Relaxed structures from a DFT study of the reaction O-H* + MoO2Cl2 → O-MoO2Cl* + HCl (first ligand exchange) on AlN(10-10), with one OH on each top Al and one H on each top N

They can include metastable forms and reference structures, such as a clean host or a free molecule. Learned potentials proposed many of the starting structures, and made any amorphous part.

A slab (Al48Cl2H24MoN48O14), relaxed in r2SCAN+rVV10 with the first 66 atoms held:
137
Lattice="10.556 0 0 -4.6852 8.7729 0 0 0 30" pbc="T T F"
H 3.759 1.331 6
H 6.495 2.793 6.001
H -1.322 4.256 6
H 1.415 5.717 6.001
H 4.154 7.18 6
H -3.665 8.642 6.001
O 1.744 0.235 6.521
O 4.482 1.697 6.521
O 7.219 3.159 6.521
O -0.599 4.622 6.521
O 2.139 6.083 6.521
O 4.877 7.546 6.521
H 8.129 1.276 7.295
H 0.311 2.738 7.295
H 3.049 4.2 7.295
H 5.787 5.662 7.295
H -2.032 7.125 7.295
H 0.706 8.587 7.295
Al 1.382 0.71 8.15
N 8.305 0.917 8.241
Al 4.12 2.172 8.15
N 0.487 2.38 8.241
Al 6.857 3.634 8.15
N 3.225 3.842 8.241
Al -0.961 5.096 8.15
N 5.963 5.304 8.241
Al 1.777 6.558 8.15
N -1.856 6.766 8.241
Al 4.515 8.021 8.15
N 0.882 8.228 8.241
Al 6.636 0.75 9.088
N 3.014 0.944 9.072
Al -1.182 2.212 9.088
N 5.751 2.406 9.072
Al 1.556 3.675 9.088
N 8.489 3.868 9.072
Al 4.293 5.137 9.088
N 0.671 5.33 9.072
Al -3.525 6.599 9.088
N 3.409 6.792 9.072
Al -0.787 8.061 9.088
N -4.409 8.254 9.072
Al 0 -0.001 10.861
N 6.924 0.212 10.868
Al 2.738 1.462 10.861
N -0.894 1.675 10.868
Al 5.475 2.924 10.861
N 1.844 3.137 10.868
Al -2.343 4.386 10.861
N 4.582 4.599 10.868
Al 0.395 5.848 10.861
N -3.237 6.061 10.868
Al 3.133 7.31 10.861
N -0.499 7.523 10.868
Al 5.278 0.001 11.768
N 1.645 0.212 11.762
Al 8.015 1.463 11.768
N 4.383 1.675 11.762
Al 0.197 2.925 11.768
N 7.121 3.137 11.762
Al 2.935 4.387 11.768
N -0.697 4.599 11.762
Al 5.673 5.849 11.768
N 2.041 6.061 11.762
Al -2.145 7.311 11.768
N 4.778 7.523 11.762
Al 1.369 0.733 13.555
N 8.293 0.942 13.553
Al 4.105 2.194 13.555
N 0.476 2.407 13.56
Al 6.843 3.655 13.552
N 3.211 3.867 13.561
Al -0.973 5.116 13.552
N 5.95 5.328 13.554
Al 1.765 6.578 13.552
N -1.866 6.793 13.556
Al 4.501 8.042 13.552
N 0.868 8.253 13.556
Al 6.648 0.733 14.449
N 8.49 3.866 14.449
Al 7.04 6.58 14.446
N 3.014 0.945 14.461
Al 9.384 2.191 14.455
N 5.752 2.406 14.454
Al 1.567 3.655 14.47
Al 4.306 5.117 14.459
N 0.672 5.33 14.45
N 3.411 6.79 14.451
Al -0.777 8.043 14.454
N -4.408 8.254 14.454
Al 10.541 0.019 16.237
N 6.921 0.212 16.229
Al 2.726 1.488 16.247
N 9.654 1.667 16.238
Al 5.468 2.945 16.239
Al -2.351 4.404 16.23
N 4.593 4.601 16.245
Al 0.388 5.861 16.232
N -3.235 6.062 16.228
Al 3.12 7.328 16.232
N -0.501 7.522 16.25
N 1.843 3.14 16.268
N 1.653 0.191 17.085
N 4.399 1.655 17.084
N 7.142 3.109 17.081
N -0.686 4.574 17.064
N 2.053 6.037 17.069
Al -2.147 7.302 17.117
N 4.79 7.491 17.082
Al 0.604 8.765 17.134
Al 8.023 1.433 17.164
Al 0.189 2.899 17.173
Al 2.959 4.38 17.179
Al 5.693 5.83 17.164
H 6.972 3.455 18.032
H -0.793 4.885 18.039
H 1.846 6.325 18.034
H 4.591 7.84 18.027
H 1.509 0.511 18.052
H 4.213 1.951 18.052
O 8.1 0.782 18.772
O 0.247 2.286 18.785
O 3.444 3.992 18.79
O 6.228 5.431 18.774
O -1.906 6.756 18.781
O 0.854 8.208 18.772
H -2.674 6.248 19.126
H 1.654 8.555 19.204
H 8.739 1.159 19.385
H 5.583 5.13 19.422
H 0.456 2.838 19.542
H 2.856 4.067 19.545
O 3.227 0.372 19.826
Cl 0.448 5.502 20.108
Mo -0.778 7.698 20.413
O -1.909 7.109 21.5
Cl 0.866 8.443 21.819

A slab (Al48Cl2H24MoN48O14), relaxed in r2SCAN+rVV10 with the first 66 atoms held:
137
Lattice="10.556 0 0 -4.6852 8.7729 0 0 0 30" pbc="T T F"
H 3.759 1.331 6
H 6.495 2.793 6.001
H -1.322 4.256 6
H 1.415 5.717 6.001
H 4.154 7.18 6
H -3.665 8.642 6.001
O 1.744 0.235 6.521
O 4.482 1.697 6.521
O 7.219 3.159 6.521
O -0.599 4.622 6.521
O 2.139 6.083 6.521
O 4.877 7.546 6.521
H 8.129 1.276 7.295
H 0.311 2.738 7.295
H 3.049 4.2 7.295
H 5.787 5.662 7.295
H -2.032 7.125 7.295
H 0.706 8.587 7.295
Al 1.382 0.71 8.15
N 8.305 0.917 8.241
Al 4.12 2.172 8.15
N 0.487 2.38 8.241
Al 6.857 3.634 8.15
N 3.225 3.842 8.241
Al -0.961 5.096 8.15
N 5.963 5.304 8.241
Al 1.777 6.558 8.15
N -1.856 6.766 8.241
Al 4.515 8.021 8.15
N 0.882 8.228 8.241
Al 6.636 0.75 9.088
N 3.014 0.944 9.072
Al -1.182 2.212 9.088
N 5.751 2.406 9.072
Al 1.556 3.675 9.088
N 8.489 3.868 9.072
Al 4.293 5.137 9.088
N 0.671 5.33 9.072
Al -3.525 6.599 9.088
N 3.409 6.792 9.072
Al -0.787 8.061 9.088
N -4.409 8.254 9.072
Al 0 -0.001 10.861
N 6.924 0.212 10.868
Al 2.738 1.462 10.861
N -0.894 1.675 10.868
Al 5.475 2.924 10.861
N 1.844 3.137 10.868
Al -2.343 4.386 10.861
N 4.582 4.599 10.868
Al 0.395 5.848 10.861
N -3.237 6.061 10.868
Al 3.133 7.31 10.861
N -0.499 7.523 10.868
Al 5.278 0.001 11.768
N 1.645 0.212 11.762
Al 8.015 1.463 11.768
N 4.383 1.675 11.762
Al 0.197 2.925 11.768
N 7.121 3.137 11.762
Al 2.935 4.387 11.768
N -0.697 4.599 11.762
Al 5.673 5.849 11.768
N 2.041 6.061 11.762
Al -2.145 7.311 11.768
N 4.778 7.523 11.762
Al 1.367 0.732 13.555
N 8.294 0.944 13.561
Al 4.107 2.194 13.552
N 0.472 2.405 13.561
Al 6.844 3.654 13.552
N 3.212 3.867 13.554
Al -0.974 5.116 13.552
N 5.952 5.331 13.558
Al 1.764 6.58 13.551
N -1.87 6.791 13.558
Al 4.502 8.043 13.555
N 0.871 8.254 13.554
Al 4.301 5.118 14.45
N 0.673 5.33 14.449
Al -0.776 8.046 14.446
Al 6.646 0.73 14.458
N 3.014 0.945 14.453
Al 9.385 2.191 14.469
N 5.753 2.404 14.451
Al 1.568 3.656 14.456
N -2.066 3.867 14.451
Al -3.514 6.58 14.458
N 3.408 6.793 14.453
N -4.408 8.255 14.461
Al 10.543 0.021 16.247
N 6.915 0.207 16.243
Al 2.729 1.487 16.236
Al 5.469 2.946 16.233
N 1.85 3.139 16.241
Al 8.205 4.396 16.233
N 4.581 4.599 16.229
Al 0.383 5.87 16.228
Al 3.12 7.331 16.237
N -0.501 7.527 16.227
N -0.894 1.675 16.268
N -3.233 6.059 16.257
N 1.661 0.196 17.084
N 4.401 1.652 17.08
N 7.138 3.107 17.072
N -0.684 4.579 17.06
Al 5.674 5.83 17.139
N 2.05 6.033 17.079
Al -2.136 7.308 17.124
N 4.789 7.492 17.077
Al 8.014 1.434 17.179
Al 0.217 2.921 17.169
Al 2.953 4.368 17.163
Al 0.596 8.752 17.158
H 4.226 2.006 18.028
H 7.005 3.446 18.032
H -0.882 4.85 18.031
H 1.861 6.369 18.03
H 4.64 7.808 18.044
H 1.479 0.472 18.058
O 8.055 0.791 18.779
O 0.646 2.551 18.8
O 3.427 3.946 18.778
O 5.983 5.28 18.768
O -1.777 6.822 18.783
O 0.648 8.113 18.778
H -0.963 7.249 19.13
H 5.211 4.888 19.213
H 2.755 3.618 19.384
H 1.277 8.489 19.402
H 8.583 1.105 19.514
H 0.079 2.72 19.554
O -2.191 4.382 19.698
Cl -4.136 7.9 20.173
Mo -2.888 5.791 20.392
O -1.734 6.328 21.478
Cl 6.107 4.898 21.805

A slab (Al48Cl2H24MoN48O14), relaxed in r2SCAN+rVV10 with the first 66 atoms held:
137
Lattice="10.556 0 0 -4.6852 8.7729 0 0 0 30" pbc="T T F"
H 3.759 1.331 6
H 6.495 2.793 6.001
H -1.322 4.256 6
H 1.415 5.717 6.001
H 4.154 7.18 6
H -3.665 8.642 6.001
O 1.744 0.235 6.521
O 4.482 1.697 6.521
O 7.219 3.159 6.521
O -0.599 4.622 6.521
O 2.139 6.083 6.521
O 4.877 7.546 6.521
H 8.129 1.276 7.295
H 0.311 2.738 7.295
H 3.048 4.2 7.295
H 5.787 5.662 7.295
H -2.032 7.125 7.295
H 0.706 8.587 7.295
Al 1.382 0.71 8.15
N 8.305 0.917 8.241
Al 4.12 2.172 8.15
N 0.487 2.38 8.241
Al 6.857 3.634 8.15
N 3.225 3.842 8.241
Al -0.961 5.096 8.15
N 5.963 5.304 8.241
Al 1.777 6.558 8.15
N -1.856 6.766 8.241
Al 4.515 8.02 8.15
N 0.882 8.228 8.241
Al 6.636 0.75 9.088
N 3.014 0.944 9.072
Al -1.182 2.212 9.088
N 5.751 2.406 9.072
Al 1.556 3.675 9.088
N 8.489 3.868 9.072
Al 4.293 5.137 9.088
N 0.671 5.33 9.072
Al -3.525 6.599 9.088
N 3.409 6.792 9.072
Al -0.787 8.061 9.088
N -4.409 8.254 9.072
N 6.924 0.212 10.868
Al 2.738 1.462 10.861
N -0.894 1.675 10.868
Al 5.475 2.924 10.861
N 1.844 3.137 10.868
Al -2.343 4.386 10.861
N 4.582 4.599 10.868
Al 0.395 5.848 10.861
N -3.237 6.061 10.868
Al 3.133 7.31 10.861
N -0.499 7.523 10.868
Al -4.685 8.772 10.861
Al 5.278 0 11.768
N 1.645 0.212 11.762
Al 8.015 1.463 11.768
N 4.383 1.674 11.762
Al 0.197 2.925 11.768
N 7.121 3.137 11.762
Al 2.935 4.387 11.768
N -0.697 4.599 11.762
Al 5.673 5.849 11.768
N 2.041 6.061 11.762
Al -2.145 7.311 11.768
N 4.778 7.523 11.762
Al 1.368 0.732 13.554
N 8.293 0.945 13.561
Al 4.106 2.193 13.551
N 0.473 2.405 13.562
Al 6.845 3.654 13.552
N 3.214 3.868 13.554
Al -0.973 5.116 13.552
N 5.952 5.331 13.557
Al 1.764 6.58 13.551
N -1.87 6.79 13.557
Al 4.501 8.043 13.554
N 0.869 8.253 13.554
N 5.752 2.404 14.449
N 0.673 5.329 14.45
Al 6.644 0.728 14.456
N 3.016 0.943 14.452
Al -1.171 2.192 14.471
Al 1.57 3.656 14.456
N -2.065 3.867 14.451
Al 4.304 5.119 14.451
Al -3.515 6.581 14.456
N 3.409 6.791 14.452
Al -0.777 8.042 14.451
N -4.41 8.256 14.46
Al -0.013 0.024 16.245
N 6.911 0.203 16.239
Al 2.731 1.485 16.234
Al 5.465 2.944 16.229
N 1.858 3.142 16.239
Al -2.35 4.399 16.231
N 4.588 4.604 16.235
Al 0.384 5.868 16.229
Al 3.117 7.329 16.234
N -0.507 7.52 16.235
N -0.896 1.677 16.273
N -3.236 6.059 16.251
N 1.663 0.193 17.077
N 4.403 1.649 17.08
N 7.131 3.112 17.065
N -0.682 4.577 17.065
Al 5.679 5.839 17.138
N 2.051 6.03 17.08
Al -2.141 7.3 17.138
N 4.785 7.498 17.077
Al 8.003 1.435 17.172
Al 0.227 2.919 17.172
Al 2.958 4.369 17.166
Al 0.594 8.744 17.166
H 1.482 0.498 18.043
H 4.227 2.001 18.028
H 7.005 3.427 18.035
H -0.874 4.856 18.035
H 1.856 6.372 18.028
H 4.633 7.818 18.043
O 8.033 0.801 18.776
O 0.739 2.542 18.776
O 3.479 3.971 18.776
O 5.983 5.355 18.805
O -1.908 6.778 18.806
O 0.635 8.09 18.776
H 5.217 4.894 19.199
H -1.099 7.158 19.199
H 2.823 3.655 19.405
H 1.263 8.46 19.405
H 8.313 1.288 19.553
H 0.178 2.574 19.552
Cl 8.431 3.975 20.065
Cl -4.335 8.118 20.129
Mo 7.314 6.067 20.565
O 6.162 5.395 21.585
O -2.041 6.65 21.585

A slab (Al48ClH23MoN48O14), relaxed in r2SCAN+rVV10 with the first 66 atoms held:
135
Lattice="10.556 0 0 -4.6852 8.7729 0 0 0 30" pbc="T T F"
H 3.759 1.331 6
H 6.495 2.793 6.001
H -1.322 4.256 6
H 1.415 5.717 6.001
H 4.154 7.18 6
H -3.665 8.642 6.001
O 1.744 0.235 6.521
O 4.482 1.697 6.521
O 7.219 3.159 6.521
O -0.599 4.622 6.521
O 2.139 6.083 6.521
O 4.877 7.546 6.521
H 8.129 1.276 7.295
H 0.311 2.738 7.295
H 3.049 4.2 7.295
H 5.787 5.662 7.295
H -2.032 7.125 7.295
H 0.706 8.587 7.295
Al 1.382 0.71 8.15
N 8.305 0.917 8.241
Al 4.12 2.172 8.15
N 0.487 2.38 8.241
Al 6.857 3.634 8.15
N 3.225 3.842 8.241
Al -0.961 5.096 8.15
N 5.963 5.304 8.241
Al 1.777 6.558 8.15
N -1.856 6.766 8.241
Al 4.515 8.021 8.15
N 0.882 8.228 8.241
Al 6.636 0.75 9.088
N 3.014 0.944 9.072
Al -1.182 2.212 9.088
N 5.751 2.406 9.072
Al 1.556 3.675 9.088
N 8.489 3.868 9.072
Al 4.293 5.137 9.088
N 0.671 5.33 9.072
Al -3.525 6.599 9.088
N 3.409 6.792 9.072
Al -0.787 8.061 9.088
N -4.409 8.254 9.072
Al 0 -0.001 10.861
N 6.924 0.212 10.868
Al 2.738 1.462 10.861
N -0.894 1.675 10.868
Al 5.475 2.924 10.861
N 1.844 3.137 10.868
Al -2.343 4.386 10.861
N 4.582 4.599 10.868
Al 0.395 5.848 10.861
N -3.237 6.061 10.868
Al 3.133 7.31 10.861
N -0.499 7.523 10.868
Al 5.278 0.001 11.768
N 1.645 0.212 11.762
Al 8.015 1.463 11.768
N 4.383 1.675 11.762
Al 0.197 2.925 11.768
N 7.121 3.137 11.762
Al 2.935 4.387 11.768
N -0.697 4.599 11.762
Al 5.673 5.849 11.768
N 2.041 6.061 11.762
Al -2.145 7.311 11.768
N 4.778 7.523 11.762
Al 1.367 0.731 13.552
N 8.293 0.944 13.558
Al 4.107 2.195 13.552
N 0.472 2.404 13.557
Al 6.844 3.655 13.555
N 3.214 3.869 13.558
Al -0.975 5.116 13.552
N 5.951 5.33 13.559
Al 1.765 6.579 13.551
N -1.87 6.79 13.556
Al 4.502 8.042 13.553
N 0.874 8.255 13.553
N 3.014 0.944 14.448
N 0.673 5.327 14.449
Al -0.775 8.045 14.441
Al 6.647 0.732 14.458
Al -1.172 2.193 14.461
N 5.752 2.406 14.457
Al 1.567 3.653 14.457
N -2.066 3.869 14.457
Al 4.305 5.117 14.462
Al 7.041 6.578 14.46
N 3.41 6.791 14.453
N 6.147 8.253 14.456
Al -0.013 0.024 16.237
N 6.921 0.21 16.247
Al 2.727 1.486 16.23
N 9.655 1.676 16.248
Al 5.463 2.945 16.242
N 1.841 3.137 16.241
Al 8.204 4.4 16.24
Al 0.39 5.865 16.227
Al 3.125 7.33 16.233
N -0.491 7.521 16.218
N 4.586 4.603 16.25
N -3.233 6.059 16.255
N 1.662 0.183 17.073
N 4.395 1.648 17.077
N 7.135 3.112 17.089
N -0.68 4.577 17.085
N 2.055 6.039 17.075
Al -2.121 7.3 17.123
N 4.795 7.5 17.084
Al 0.593 8.754 17.143
Al 8.021 1.437 17.174
Al 0.212 2.896 17.176
Al 2.945 4.363 17.171
Al 5.681 5.829 17.182
H 1.489 0.543 18.021
H 4.176 1.944 18.038
H 6.935 3.453 18.037
H -0.843 4.894 18.045
H 1.865 6.352 18.032
H 4.584 7.852 18.026
O 8.157 0.823 18.788
O 0.369 2.3 18.786
O 3.077 3.798 18.79
O 5.851 5.24 18.799
O -1.74 6.859 18.775
O 0.733 8.183 18.793
H 1.106 2.593 19.334
H 1.467 8.532 19.317
H 8.819 1.204 19.374
H 3.754 4.15 19.375
H 6.337 5.692 19.492
O 3.166 0.742 19.914
Mo -1.284 7.87 20.265
O -2.543 7.47 21.314
Cl 0.499 7.393 21.64

A slab (Al48ClH23MoN48O14), relaxed in r2SCAN+rVV10 with the first 66 atoms held:
135
Lattice="10.556 0 0 -4.6852 8.7729 0 0 0 30" pbc="T T F"
H 3.759 1.331 6
H 6.495 2.793 6.001
H -1.322 4.256 6
H 1.415 5.717 6.001
H 4.154 7.18 6
H -3.665 8.642 6.001
O 1.744 0.235 6.521
O 4.482 1.697 6.521
O 7.219 3.159 6.521
O -0.599 4.622 6.521
O 2.139 6.083 6.521
O 4.877 7.546 6.521
H 8.129 1.276 7.295
H 0.311 2.738 7.295
H 3.049 4.2 7.295
H 5.787 5.662 7.295
H -2.032 7.125 7.295
H 0.706 8.587 7.295
Al 1.382 0.71 8.15
N 8.305 0.917 8.241
Al 4.12 2.172 8.15
N 0.487 2.38 8.241
Al 6.857 3.634 8.15
N 3.225 3.842 8.241
Al -0.961 5.096 8.15
N 5.963 5.304 8.241
Al 1.777 6.558 8.15
N -1.856 6.766 8.241
Al 4.515 8.021 8.15
N 0.882 8.228 8.241
Al 6.636 0.75 9.088
N 3.014 0.944 9.072
Al -1.182 2.212 9.088
N 5.751 2.406 9.072
Al 1.556 3.675 9.088
N 8.489 3.868 9.072
Al 4.293 5.137 9.088
N 0.671 5.33 9.072
Al -3.525 6.599 9.088
N 3.409 6.792 9.072
Al -0.787 8.061 9.088
N -4.409 8.254 9.072
Al 0 -0.001 10.861
N 6.924 0.212 10.868
Al 2.738 1.462 10.861
N -0.894 1.675 10.868
Al 5.475 2.924 10.861
N 1.844 3.137 10.868
Al -2.343 4.386 10.861
N 4.582 4.599 10.868
Al 0.395 5.848 10.861
N -3.237 6.061 10.868
Al 3.133 7.31 10.861
N -0.499 7.523 10.868
Al 5.278 0.001 11.768
N 1.645 0.212 11.762
Al 8.015 1.463 11.768
N 4.383 1.675 11.762
Al 0.197 2.925 11.768
N 7.121 3.137 11.762
Al 2.935 4.387 11.768
N -0.697 4.599 11.762
Al 5.673 5.849 11.768
N 2.041 6.061 11.762
Al -2.145 7.311 11.768
N 4.778 7.523 11.762
Al 1.367 0.731 13.552
N 8.292 0.944 13.559
Al 4.107 2.196 13.553
N 0.472 2.404 13.557
Al 6.844 3.655 13.555
N 3.214 3.869 13.557
Al -0.975 5.116 13.552
N 5.95 5.329 13.559
Al 1.766 6.579 13.551
N -1.871 6.79 13.555
Al 4.501 8.042 13.553
N 0.875 8.255 13.552
N 3.014 0.945 14.448
N 0.673 5.327 14.447
Al -0.775 8.046 14.437
Al 6.647 0.731 14.459
Al 9.384 2.193 14.462
N 5.752 2.406 14.459
Al 1.567 3.653 14.455
N -2.066 3.868 14.457
Al 4.306 5.117 14.463
Al 7.041 6.578 14.46
N 3.41 6.792 14.455
N 6.147 8.253 14.456
Al -0.013 0.023 16.237
Al 2.727 1.487 16.231
N 9.654 1.675 16.25
Al 5.463 2.946 16.244
N 1.841 3.138 16.239
Al 8.205 4.4 16.241
Al 0.389 5.865 16.225
Al 3.126 7.33 16.235
N -0.49 7.523 16.211
N 6.919 0.209 16.25
N 4.585 4.603 16.252
N -3.233 6.059 16.255
N 1.663 0.182 17.074
N 4.396 1.648 17.079
N 7.135 3.113 17.092
N -0.678 4.575 17.083
N 2.053 6.041 17.075
Al -2.119 7.297 17.118
N 4.795 7.501 17.086
Al 0.59 8.753 17.138
Al 8.02 1.438 17.177
Al 0.212 2.897 17.175
Al 2.944 4.364 17.169
Al 5.681 5.83 17.186
H 1.475 0.549 18.017
H 4.176 1.941 18.041
H 6.937 3.457 18.04
H -0.842 4.906 18.039
H 1.865 6.343 18.036
H 4.587 7.851 18.029
O 8.141 0.818 18.79
O 0.385 2.292 18.782
O 3.06 3.802 18.789
O 5.863 5.246 18.801
O -1.671 6.862 18.751
O 0.707 8.183 18.803
H 1.112 2.617 19.327
H 1.42 8.557 19.341
H 8.796 1.191 19.389
H 3.743 4.126 19.382
H 6.295 5.73 19.509
O 3.385 0.86 19.957
Mo -1.226 7.95 20.205
Cl -3.19 7.528 21.326
O -0.017 7.512 21.303

A slab (Al48ClH23MoN48O14), relaxed in r2SCAN+rVV10 with the first 66 atoms held:
135
Lattice="10.556 0 0 -4.6852 8.7729 0 0 0 30" pbc="T T F"
H 3.759 1.331 6
H 6.495 2.793 6.001
H -1.322 4.256 6
H 1.415 5.717 6.001
H 4.154 7.18 6
H -3.665 8.642 6.001
O 1.744 0.235 6.521
O 4.482 1.697 6.521
O 7.219 3.159 6.521
O -0.599 4.622 6.521
O 2.139 6.083 6.521
O 4.877 7.546 6.521
H 8.129 1.276 7.295
H 0.311 2.738 7.295
H 3.048 4.2 7.295
H 5.787 5.662 7.295
H -2.032 7.125 7.295
H 0.706 8.587 7.295
Al 1.382 0.71 8.15
N 8.305 0.917 8.241
Al 4.12 2.172 8.15
N 0.487 2.38 8.241
Al 6.857 3.634 8.15
N 3.225 3.842 8.241
Al -0.961 5.096 8.15
N 5.963 5.304 8.241
Al 1.777 6.558 8.15
N -1.856 6.766 8.241
Al 4.515 8.02 8.15
N 0.882 8.228 8.241
Al 6.636 0.75 9.088
N 3.014 0.944 9.072
Al -1.182 2.212 9.088
N 5.751 2.406 9.072
Al 1.556 3.675 9.088
N 8.489 3.868 9.072
Al 4.293 5.137 9.088
N 0.671 5.33 9.072
Al -3.525 6.599 9.088
N 3.409 6.792 9.072
Al -0.787 8.061 9.088
N -4.409 8.254 9.072
N 6.924 0.212 10.868
Al 2.738 1.462 10.861
N -0.894 1.675 10.868
Al 5.475 2.924 10.861
N 1.844 3.137 10.868
Al -2.343 4.386 10.861
N 4.582 4.599 10.868
Al 0.395 5.848 10.861
N -3.237 6.061 10.868
Al 3.133 7.31 10.861
N -0.499 7.523 10.868
Al -4.685 8.772 10.861
Al 5.278 0 11.768
N 1.645 0.212 11.762
Al 8.015 1.463 11.768
N 4.383 1.674 11.762
Al 0.197 2.925 11.768
N 7.121 3.137 11.762
Al 2.935 4.387 11.768
N -0.697 4.599 11.762
Al 5.673 5.849 11.768
N 2.041 6.061 11.762
Al -2.145 7.311 11.768
N 4.778 7.523 11.762
Al 1.366 0.73 13.551
N 8.292 0.943 13.557
Al 4.108 2.195 13.551
N 0.472 2.405 13.557
Al 6.844 3.656 13.553
N 3.214 3.869 13.557
Al -0.975 5.117 13.553
N 5.952 5.331 13.56
Al 1.766 6.58 13.552
N -1.87 6.791 13.558
Al 4.5 8.041 13.553
N 0.872 8.254 13.554
N 3.016 0.941 14.445
N 0.673 5.329 14.448
Al -0.774 8.041 14.447
Al 6.647 0.729 14.459
Al 9.38 2.194 14.458
N 5.754 2.404 14.452
Al 1.566 3.655 14.454
N -2.068 3.871 14.457
Al 4.305 5.119 14.461
Al -3.513 6.578 14.463
N 3.409 6.793 14.457
N 6.147 8.251 14.453
Al 10.536 0.022 16.23
N 6.917 0.207 16.249
Al 2.727 1.49 16.221
N 9.65 1.671 16.242
Al 5.465 2.946 16.233
N 1.843 3.137 16.237
Al -2.353 4.406 16.242
N 4.589 4.604 16.245
Al 0.395 5.861 16.229
Al 3.122 7.326 16.243
N -0.493 7.518 16.231
N -3.229 6.07 16.266
N 1.652 0.202 17.064
N 4.396 1.647 17.07
N 7.134 3.113 17.085
N -0.681 4.57 17.067
N 2.061 6.028 17.082
Al -2.128 7.325 17.137
N 4.795 7.5 17.087
Al 8.018 1.438 17.172
Al 0.207 2.892 17.159
Al 2.95 4.354 17.171
Al 5.682 5.829 17.183
Al 0.591 8.753 17.15
H 1.468 0.549 18.014
H 4.185 2.003 18.011
H 6.93 3.451 18.033
H 4.586 7.853 18.03
H -0.771 4.835 18.052
H 1.849 6.297 18.051
O 8.143 0.828 18.79
O 0.34 2.307 18.779
O 3.165 3.726 18.764
O 5.855 5.234 18.798
O -1.817 7.039 18.829
O 0.737 8.202 18.806
H 3.806 4.148 19.344
H 1.448 8.603 19.326
H 8.791 1.232 19.377
H 0.903 2.792 19.392
H 6.39 5.65 19.477
O 0.488 5.551 19.737
Mo -0.649 6.725 20.226
O -1.666 5.901 21.287
Cl 0.161 8.298 21.7

A slab (Al48ClH23MoN48O14), relaxed in r2SCAN+rVV10 with the first 66 atoms held:
135
Lattice="10.556 0 0 -4.6852 8.7729 0 0 0 30" pbc="T T F"
H 3.759 1.331 6
H 6.495 2.793 6.001
H -1.322 4.256 6
H 1.415 5.717 6.001
H 4.154 7.18 6
H -3.665 8.642 6.001
O 1.744 0.235 6.521
O 4.482 1.697 6.521
O 7.219 3.159 6.521
O -0.599 4.622 6.521
O 2.139 6.083 6.521
O 4.877 7.546 6.521
H 8.129 1.276 7.295
H 0.311 2.738 7.295
H 3.049 4.2 7.295
H 5.787 5.662 7.295
H -2.032 7.125 7.295
H 0.706 8.587 7.295
Al 1.382 0.71 8.15
N 8.305 0.917 8.241
Al 4.12 2.172 8.15
N 0.487 2.38 8.241
Al 6.857 3.634 8.15
N 3.225 3.842 8.241
Al -0.961 5.096 8.15
N 5.963 5.304 8.241
Al 1.777 6.558 8.15
N -1.856 6.766 8.241
Al 4.515 8.021 8.15
N 0.882 8.228 8.241
Al 6.636 0.75 9.088
N 3.014 0.944 9.072
Al -1.182 2.212 9.088
N 5.751 2.406 9.072
Al 1.556 3.675 9.088
N 8.489 3.868 9.072
Al 4.293 5.137 9.088
N 0.671 5.33 9.072
Al -3.525 6.599 9.088
N 3.409 6.792 9.072
Al -0.787 8.061 9.088
N -4.409 8.254 9.072
Al 0 -0.001 10.861
N 6.924 0.212 10.868
Al 2.738 1.462 10.861
N -0.894 1.675 10.868
Al 5.475 2.924 10.861
N 1.844 3.137 10.868
Al -2.343 4.386 10.861
N 4.582 4.599 10.868
Al 0.395 5.848 10.861
N -3.237 6.061 10.868
Al 3.133 7.31 10.861
N -0.499 7.523 10.868
Al 5.278 0.001 11.768
N 1.645 0.212 11.762
Al 8.015 1.463 11.768
N 4.383 1.675 11.762
Al 0.197 2.925 11.768
N 7.121 3.137 11.762
Al 2.935 4.387 11.768
N -0.697 4.599 11.762
Al 5.673 5.849 11.768
N 2.041 6.061 11.762
Al -2.145 7.311 11.768
N 4.778 7.523 11.762
Al 1.37 0.732 13.555
N 8.294 0.944 13.556
Al 4.105 2.191 13.553
N 0.477 2.406 13.559
Al 6.843 3.655 13.55
N 3.212 3.867 13.555
Al -0.973 5.118 13.55
N 5.95 5.329 13.553
Al 1.764 6.581 13.553
N -1.867 6.793 13.558
Al 4.501 8.043 13.553
N 0.865 8.252 13.561
N 5.751 2.405 14.45
N -2.064 3.866 14.444
Al 7.039 6.581 14.447
Al 6.646 0.731 14.455
N 3.015 0.94 14.459
Al -1.169 2.192 14.459
Al 1.569 3.657 14.459
Al 4.304 5.117 14.454
N 0.671 5.332 14.453
N 3.412 6.791 14.452
Al -0.778 8.038 14.469
N -4.409 8.256 14.458
Al -0.013 0.023 16.24
N 6.926 0.21 16.233
Al 2.735 1.482 16.24
Al 5.463 2.944 16.231
N 1.855 3.136 16.243
Al 8.199 4.404 16.219
N 4.583 4.603 16.239
Al 0.386 5.872 16.234
N 7.312 6.06 16.228
Al 3.119 7.329 16.234
N -0.89 1.677 16.253
N -0.517 7.519 16.272
N 1.656 0.195 17.096
N 4.404 1.647 17.086
N 7.133 3.113 17.057
N -0.685 4.576 17.058
Al 5.685 5.832 17.147
N 2.052 6.032 17.078
N 4.789 7.501 17.092
Al 8.016 1.444 17.16
Al 0.22 2.913 17.16
Al 2.953 4.371 17.171
Al -2.163 7.288 17.166
Al 0.612 8.748 17.184
H 1.478 0.537 18.048
H 4.23 2.004 18.033
H 7.015 3.433 18.026
H -0.848 4.834 18.034
H 1.849 6.402 18.017
H 4.609 7.831 18.047
O 8.162 0.893 18.796
O 0.657 2.527 18.79
O 3.429 3.946 18.785
O 6.016 5.345 18.798
O -2.18 6.745 18.827
O 0.856 8.139 18.773
H 5.262 4.947 19.261
H 1.547 8.542 19.308
H 2.745 3.643 19.39
H 8.32 1.524 19.502
H 0.037 2.64 19.515
O 8.347 3.974 19.702
Mo -2.556 5.583 20.206
O -1.319 5.941 21.285
Cl 6.255 5.742 21.699
